Relaxed structures: P63/mmc Tl(0001) on Fm-3m Cu(100)

3 cells of Tl(0001) on 5 of Cu(100), with [11-20] along [001]; the film is strained by +2.0% and −1.8% in the plane and +0.2% along its normal. The learned potential PET-MAD placed the film on the substrate, for up to three pairs of terminations. DFT then relaxed up to 6 Å on each side of the interface, with the rest of the substrate held and the rest of the film rigid, and the same atoms of each slab alone.

The interface (Cu35Tl15), relaxed in r2SCAN+rVV10:
50
Lattice="2.5239 2.5239 0 -7.5718 5.0479 0 0 0 38.4" pbc="T T F"
Cu -2.524 2.523 7.19
Cu 0 2.523 7.19
Cu -5.048 5.047 7.19
Cu -2.524 5.047 7.19
Cu -5.048 7.571 7.19
Cu -1.263 1.261 8.908
Cu 1.261 1.261 8.908
Cu -3.787 3.784 8.908
Cu -1.263 3.784 8.908
Cu -3.787 6.308 8.908
Cu 0.001 0.001 10.686
Cu -2.523 2.525 10.686
Cu 0.001 2.525 10.686
Cu -5.047 5.049 10.686
Cu -2.523 5.049 10.686
Cu -1.262 1.262 12.44
Cu 1.262 1.262 12.44
Cu -3.786 3.786 12.44
Cu -1.262 3.786 12.44
Cu -3.786 6.31 12.44
Cu 0 0.007 14.21
Cu -2.522 2.522 14.206
Cu 0.004 2.526 14.209
Cu -2.527 5.046 14.207
Cu -5.053 5.055 14.205
Cu -1.257 1.274 15.986
Cu 1.266 1.276 15.987
Cu -3.798 3.784 15.955
Cu -1.257 3.779 15.975
Cu -3.794 6.32 15.975
Cu 0.021 0.029 17.741
Cu -2.555 2.539 17.733
Cu -5.041 5.041 17.741
Cu -2.552 5.028 17.69
Cu 0.021 2.549 17.757
Tl -4.275 3.431 20.022
Tl -1.304 2.091 20.078
Tl -5.608 6.393 20.062
Tl -2.887 4.037 22.749
Tl -6.401 4.719 22.728
Tl 0.338 3.041 22.762
Tl -0.38 1.057 25.577
Tl -1.221 4.422 25.577
Tl -4.587 5.263 25.577
Tl 1.505 1.694 28.338
Tl -1.86 2.535 28.338
Tl -2.702 5.901 28.338
Tl -0.385 1.062 31.149
Tl -1.226 4.427 31.149
Tl -4.591 5.269 31.149

The strained slab of P63/mmc Tl(0001) alone (Tl15), relaxed in r2SCAN+rVV10:
15
Lattice="2.5239 2.5239 0 -7.5718 5.0479 0 0 0 25.6" pbc="T T F"
Tl 1.773 1.869 7.229
Tl -1.589 2.715 7.227
Tl -4.961 3.549 7.227
Tl 0.225 3.176 9.99
Tl -3.144 4.013 9.99
Tl -6.504 4.86 9.99
Tl -0.345 1.326 12.796
Tl -1.187 4.691 12.796
Tl -4.552 5.533 12.796
Tl 1.54 1.964 15.558
Tl -1.825 2.805 15.558
Tl -5.191 3.646 15.558
Tl -0.35 1.331 18.369
Tl -1.191 4.697 18.369
Tl -4.556 5.538 18.369
